Relaxed structures from a DFT study of the aqueous equilibrium [Ru(HO2)(H2O)5]²⁺ ⇌ [Ru(HO2)(OH)(H2O)4]⁺ + H⁺; ligand, in any protonation state: peroxide

They can include metastable forms and fragments. Learned potentials proposed many of the starting structures.

A dissolved species (11 H, 7 O and 1 Ru atoms, charge +2, doublet), relaxed in B3LYP-D4 in a continuum of water:
19
pbc="F F F"
Ru 0.118 0.118 0.089
O 0.25 -0.076 -1.781
O -0.967 0.25 -2.501
O 0.189 2.177 0.006
O 2.228 0.063 0.167
O -1.97 0.266 0.004
O 0.026 -1.927 0.366
O 0.095 0.311 2.205
H -1.052 -0.511 -3.105
H -0.557 2.61 -0.446
H 1.004 2.555 -0.37
H 2.636 -0.478 -0.532
H 2.583 -0.283 1.004
H -2.449 -0.456 0.449
H -2.198 0.205 -0.948
H 0.835 -2.416 0.131
H -0.711 -2.38 -0.082
H -0.77 0.223 2.641
H 0.713 -0.251 2.703

A dissolved species (11 H, 7 O and 1 Ru atoms, charge +2, doublet), relaxed in B3LYP-D4 in a continuum of water:
19
pbc="F F F"
Ru 0.096 -0.04 0.18
O 0.68 1.584 0.945
O 1.488 2.411 0.069
O 1.16 0.31 -1.593
O -0.614 -1.897 -0.567
O 1.748 -1.033 0.915
O -1.567 0.898 -0.598
O -0.893 -0.443 2.001
H 0.918 3.193 -0.058
H 0.618 0.297 -2.401
H 1.507 1.223 -1.506
H -0.755 -1.965 -1.527
H -1.403 -2.276 -0.144
H 1.565 -1.759 1.538
H 2.361 -1.381 0.243
H -1.601 0.968 -1.569
H -2.431 0.554 -0.308
H -1.192 0.356 2.471
H -1.685 -1.001 1.909

A dissolved species (11 H, 7 O and 1 Ru atoms, charge +2, doublet), relaxed in B3LYP-D4 in a continuum of water:
19
pbc="F F F"
Ru 0.09 0.004 0.1
O -0.207 0.749 1.805
O -1.11 1.886 1.793
O -0.96 -1.691 0.668
O 1.129 1.673 -0.53
O 1.872 -0.828 0.863
O 0.442 -0.94 -1.765
O -1.639 0.907 -0.661
H 2.057 1.529 -0.787
H -2.351 0.288 -0.902
H 1.736 -1.591 1.452
H -1.789 -1.844 0.179
H 0.362 -0.389 -2.562
H -1.651 1.718 2.587
H 2.49 -1.135 0.177
H -1.988 1.463 0.068
H 0.712 2.178 -1.252
H -0.459 -2.525 0.63
H 1.263 -1.454 -1.863

A dissolved species (11 H, 7 O and 1 Ru atoms, charge +2, doublet), relaxed in B3LYP-D4 in a continuum of water:
19
pbc="F F F"
Ru 0.098 -0.042 0.089
O -0.4 0.402 1.848
O -1.211 1.6 1.919
O -0.707 -1.954 0.414
O 0.955 1.812 -0.253
O 1.92 -0.798 0.816
O 0.611 -0.697 -1.854
O -1.687 0.772 -0.628
H 1.897 1.801 -0.5
H -2.358 0.112 -0.879
H 1.899 -1.757 0.985
H -1.585 -1.945 0.837
H 1.43 -1.214 -1.948
H -1.765 1.418 2.702
H 2.677 -0.651 0.222
H -2.073 1.286 0.112
H 0.5 2.361 -0.916
H -0.814 -2.474 -0.403
H 0.614 -0.033 -2.564

A dissolved species (11 H, 7 O and 1 Ru atoms, charge +2, doublet), relaxed in B3LYP-D4 in a continuum of water:
19
pbc="F F F"
Ru -0.06 -0.008 -0.112
O 2.47 -1.221 0.132
O 1.681 -0.374 -0.742
O -0.768 -1.82 -0.794
O -0.485 0.837 -2.001
O 0.529 1.821 0.634
O -2.023 0.513 0.514
O 0.32 -0.931 1.731
H 3.277 -0.686 0.258
H -1.474 -1.776 -1.463
H -1.065 -2.444 -0.108
H -1.107 1.584 -1.968
H 0.298 1.17 -2.473
H 1.245 1.795 1.293
H 0.787 2.485 -0.031
H -2.671 0.719 -0.182
H -2.461 -0.102 1.127
H 1.256 -1.221 1.685
H 0.252 -0.34 2.501

A dissolved species (11 H, 7 O and 1 Ru atoms, charge +2, doublet), relaxed in B3LYP-D4 in a continuum of water:
19
pbc="F F F"
Ru 0.196 0.025 -0.008
O 0.601 1.298 -1.341
O -0.061 2.578 -1.175
O 1.635 -1.242 -0.892
O -1.297 -0.766 -1.192
O 1.664 0.774 1.231
O -1.166 1.311 0.933
O -0.178 -1.486 1.436
H -2.205 -0.664 -0.855
H 1.729 -1.124 -1.854
H 2.383 0.156 1.455
H -1.037 -1.456 1.89
H -2.076 0.969 0.987
H -0.559 2.661 -2.01
H 1.458 -2.19 -0.762
H -1.192 -1.703 -1.437
H -1.203 2.107 0.362
H 1.35 1.161 2.068
H -0.041 -2.409 1.162

A dissolved species (11 H, 7 O and 1 Ru atoms, charge +2, doublet), relaxed in B3LYP-D4 in a continuum of water:
19
pbc="F F F"
Ru -0.083 0.079 0.076
O 0.495 -0.001 1.865
O 1.926 -0.187 1.985
O 1.428 -1.255 -0.473
O 1.239 1.602 -0.401
O -0.847 0.049 -1.893
O -1.558 1.468 0.635
O -1.48 -1.421 0.536
H 1.991 -0.675 2.828
H 1.122 -2.165 -0.632
H 2.046 -1.302 0.286
H 1.931 1.361 -1.044
H 0.832 2.423 -0.73
H -1.668 0.544 -2.061
H -0.232 0.273 -2.613
H -1.748 2.146 -0.037
H -2.415 1.055 0.842
H -1.118 -2.142 1.081
H -1.861 -1.852 -0.251

A dissolved species with 12 outer waters (35 H, 19 O and 1 Ru atoms, charge +2, doublet), relaxed in B3LYP-D4 in a continuum of water:
55
pbc="F F F"
Ru 0.287 0.686 0.772
O 0.623 1.008 -1.096
O -0.565 1.335 -1.875
O 0.09 2.695 1.16
O 2.373 0.826 1.145
O -1.784 0.639 0.39
O 0.413 -1.342 0.574
O -0.01 0.321 2.83
H -0.66 0.552 -2.493
H -0.481 3.183 0.491
H 0.967 3.166 1.213
H 2.943 0.316 0.501
H 2.572 0.42 2.027
H -2.205 -0.267 0.462
H -1.797 0.871 -0.565
H 1.272 -1.795 0.791
H -0.043 -1.806 -0.183
H -0.777 -0.303 2.999
H 0.79 -0.087 3.238
O -2.802 -1.802 0.552
H -2.27 -2.219 -0.168
H -3.734 -1.914 0.309
O 3.874 -0.71 -0.436
H 4.777 -0.453 -0.678
H 3.354 -0.788 -1.282
O -3.507 2.817 0.936
H -4.388 2.612 0.586
H -3.016 1.969 0.9
O 2.604 3.589 1.221
H 2.82 2.632 1.238
H 2.921 3.941 2.067
O 2.159 -0.791 -2.486
H 1.688 -1.638 -2.472
H 1.551 -0.161 -2.028
O -0.896 -0.811 -3.431
H -0.147 -0.956 -4.03
H -1.708 -0.775 -4.002
O 2.738 -2.439 1.314
H 2.898 -3.39 1.216
H 3.34 -1.981 0.68
O 2.458 -0.674 3.388
H 3.059 -0.69 4.148
H 2.65 -1.474 2.847
O -1.464 3.793 -0.669
H -1.306 3.078 -1.314
H -2.315 3.555 -0.232
O -3.13 -0.724 -4.964
H -3.48 0.176 -5.066
H -3.864 -1.227 -4.575
O -2.064 -1.319 3.188
H -1.824 -2.12 3.677
H -2.331 -1.628 2.294
O -0.972 -2.519 -1.34
H -0.959 -1.962 -2.162
H -0.722 -3.416 -1.608

A dissolved species (10 H, 7 O and 1 Ru atoms, charge +1, doublet), relaxed in B3LYP-D4 in a continuum of water:
18
pbc="F F F"
Ru 0.025 -0.067 0.14
O -1.888 -0.027 0.117
O -2.459 0.856 -0.902
O -0.117 -1.311 1.857
O 0.119 1.107 -1.606
O 2.164 -0.354 0.119
O 0.232 1.469 1.306
O -0.008 -1.828 -1.105
H -2.75 1.621 -0.371
H 0.731 -1.704 2.125
H -0.434 -0.827 2.64
H -0.82 1.357 -1.753
H 0.61 1.941 -1.505
H 2.554 -0.601 0.975
H 2.677 0.413 -0.19
H 0.22 2.298 0.8
H -0.466 -1.725 -1.957
H -0.392 -2.618 -0.691

A dissolved species (10 H, 7 O and 1 Ru atoms, charge +1, doublet), relaxed in B3LYP-D4 in a continuum of water:
18
pbc="F F F"
Ru -0.004 0.167 0.044
O -0.799 0.416 1.766
O -0.868 -0.799 2.58
O -0.159 2.268 -0.233
O 0.68 -0.03 -1.994
O -1.983 -0.077 -0.78
O 0.077 -1.917 0.335
O 1.822 0.43 0.646
H -0.152 -0.655 3.227
H -0.166 2.537 -1.168
H 0.59 2.746 0.164
H 1.033 0.789 -2.383
H 1.365 -0.705 -2.138
H -2.191 -0.976 -1.087
H -2.208 0.516 -1.517
H -0.208 -2.016 1.271
H 0.97 -2.3 0.281
H 2.202 -0.396 0.987

A dissolved species (10 H, 7 O and 1 Ru atoms, charge +1, doublet), relaxed in B3LYP-D4 in a continuum of water:
18
pbc="F F F"
Ru 0.149 0.142 -0.009
O 2.769 0.093 -0.942
O 1.891 0.867 -0.166
O -1.827 -0.702 0.272
O 1.08 -1.661 -0.544
O 0.464 -0.116 2.069
O -0.659 2.067 0.442
O -0.216 0.415 -2.059
H -2.137 -1.297 -0.431
H -2.545 -0.063 0.416
H 1.969 -1.176 -0.801
H 1.273 -2.242 0.211
H -0.157 -0.746 2.475
H 1.352 -0.45 2.288
H -1.611 2.152 0.26
H -0.556 2.304 1.38
H -1.072 0.821 -2.279
H -0.169 -0.406 -2.58

A dissolved species (10 H, 7 O and 1 Ru atoms, charge +1, doublet), relaxed in B3LYP-D4 in a continuum of water:
18
pbc="F F F"
Ru 0.05 0.049 0.035
O 0.712 1.278 -1.274
O 0.596 0.804 -2.653
O 1.675 -1.007 0.14
O -1.847 1.075 -0.041
O -0.859 -1.162 1.573
O 0.692 1.401 1.539
O -0.654 -1.265 -1.462
H 1.364 2.035 1.236
H -0.337 -0.836 -2.287
H -0.81 -2.121 1.419
H 2.271 -0.646 0.816
H -2.118 1.51 0.785
H 1.515 0.554 -2.864
H -0.222 -2.136 -1.434
H -0.514 -1.023 2.471
H -2.601 0.527 -0.314
H 1.086 0.963 2.314

A dissolved species with 12 outer waters (34 H, 19 O and 1 Ru atoms, charge +1, doublet), relaxed in B3LYP-D4 in a continuum of water:
54
pbc="F F F"
Ru -0.716 0.237 0.109
O -1.368 0.529 1.874
O -1.31 -0.644 2.742
O -0.274 2.311 0.091
O -0.11 0.055 -1.939
O -2.655 0.786 -0.615
O -1.201 -1.817 0.234
O 1.142 -0.175 0.72
H -0.603 -0.349 3.383
H 0.17 2.563 -0.759
H 0.388 2.467 0.813
H 0.275 0.91 -2.257
H 0.563 -0.649 -2.143
H -3.389 0.309 -0.128
H -2.76 0.489 -1.554
H -1.341 -1.963 1.191
H -0.447 -2.436 -0.037
H 1.181 -1.054 1.129
O 3.499 2.467 -1.422
H 4.221 2.639 -2.047
H 3.523 1.49 -1.239
O -3.988 -1.047 3.143
H -4.14 -1.944 3.476
H -3.008 -0.94 3.124
O 1.819 -1.755 -2.377
H 2.535 -1.238 -1.925
H 2.131 -1.955 -3.273
O 0.742 -3.396 -0.499
H 0.419 -4.232 -0.868
H 1.176 -2.922 -1.25
O 0.937 2.526 -2.304
H 1.906 2.586 -2.097
H 0.752 3.185 -2.991
O -4.63 -0.618 0.498
H -4.411 -1.42 -0.02
H -4.425 -0.839 1.439
O -2.682 -0.434 -3.07
H -1.714 -0.403 -2.931
H -2.968 -1.254 -2.609
O 0.576 0.534 4.269
H 1.006 1.139 3.62
H 1.295 -0.013 4.618
O 3.282 -0.142 -0.803
H 4.008 -0.511 -0.277
H 2.477 -0.13 -0.194
O -3.435 -2.463 -1.276
H -2.616 -2.361 -0.738
H -3.542 -3.415 -1.419
O 1.549 2.047 2.115
H 1.569 1.167 1.649
H 2.397 2.496 1.886
O 3.786 3.386 1.185
H 3.76 3.106 0.239
H 4.65 3.093 1.51
